Relaxed structures from a DFT study of the aqueous cleavage of the Si-O bond of Si(OSiH3)(CH3)2-OSiH3 (a cluster model of a low-k organosilicate) by HF; 3 further explicit waters

They can include metastable forms and fragments. Learned potentials proposed many of the starting structures.

The reactants' complex (2 C, 1 F, 19 H, 5 O and 3 Si atoms, singlet), relaxed in B3LYP-D4 in a continuum of water:
30
pbc="F F F"
C 1.986 1.966 -1.148
Si 0.945 0.641 -0.387
C 1.793 -0.365 0.905
O 0.385 -0.372 -1.586
Si 0.545 -0.589 -3.221
O -0.421 1.314 0.286
Si -1.8 2.043 -0.279
F 0.193 -3.585 2.955
O -1.674 -1.986 -0.456
O -0.826 0.563 2.989
O -1.491 -1.988 2.261
H 2.868 1.529 -1.646
H 1.416 2.541 -1.896
H 2.343 2.666 -0.375
H 2.696 -0.832 0.481
H 1.134 -1.161 1.284
H 2.099 0.268 1.754
H -0.322 -1.727 -3.597
H 0.119 0.636 -3.938
H 1.958 -0.89 -3.554
H -1.445 3.152 -1.196
H -2.532 2.563 0.897
H -2.634 1.054 -1.001
H -0.502 -2.906 2.657
H -0.959 -1.458 -0.866
H -2.491 -1.542 -0.731
H 0.008 0.579 3.483
H -0.597 0.913 2.103
H -1.55 -1.956 1.271
H -1.244 -1.072 2.549

The products' complex (2 C, 1 F, 19 H, 5 O and 3 Si atoms, singlet), relaxed in B3LYP-D4 in a continuum of water:
30
pbc="F F F"
C -1.997 0.8 -2.873
Si -0.764 0.678 -1.509
C 0.493 -0.658 -1.669
O -1.521 0.596 -0.042
Si -2.887 -0.005 0.682
O 1.354 -1.01 2.093
Si 0.391 -2.351 2.02
F 0.048 2.099 -1.442
O 2.387 2.308 0.365
O 0.353 1.442 2.021
O 3.512 -0.215 0.563
H -1.491 0.928 -3.844
H -2.677 1.652 -2.716
H -2.6 -0.122 -2.921
H 1.188 -0.645 -0.816
H 1.071 -0.537 -2.598
H -0.005 -1.641 -1.696
H -2.568 -0.224 2.11
H -3.278 -1.281 0.039
H -3.987 0.979 0.552
H -0.315 -2.575 3.308
H -0.624 -2.234 0.945
H 1.286 -3.496 1.738
H -0.359 1.307 1.368
H 1.839 2.333 -0.437
H 0.936 -0.097 2.128
H 1.083 1.853 1.493
H 2.837 1.428 0.34
H 3.519 -0.695 -0.279
H 2.772 -0.615 1.077

An intermediate (2 C, 1 F, 19 H, 5 O and 3 Si atoms, singlet), relaxed in B3LYP-D4 in a continuum of water:
30
pbc="F F F"
C -2.609 0.407 -1.119
Si -0.906 0.786 -0.425
C 0.554 1.212 -1.52
O -0.426 -1.065 -0.475
Si -1.319 -2.363 -0.003
O -0.668 0.701 1.27
Si -1.315 1.675 2.437
F -1.317 2.506 -0.197
O 1.988 -1.509 -0.168
O 3.546 -0.491 -1.998
O 1.848 -0.146 2.016
H -3.106 1.312 -1.498
H -3.256 -0.014 -0.329
H -2.563 -0.333 -1.933
H 1.447 1.378 -0.893
H 0.368 2.142 -2.077
H 0.792 0.41 -2.233
H -0.391 -3.449 0.407
H -2.205 -2.039 1.144
H -2.168 -2.873 -1.111
H -1.107 0.959 3.723
H -0.634 2.989 2.535
H -2.771 1.877 2.242
H 0.954 -1.315 -0.394
H 2.59 -1.088 -0.864
H 2.108 -1.014 0.713
H 4.489 -0.547 -1.774
H 3.368 0.458 -2.105
H 1.789 -0.691 2.816
H 0.919 0.126 1.812
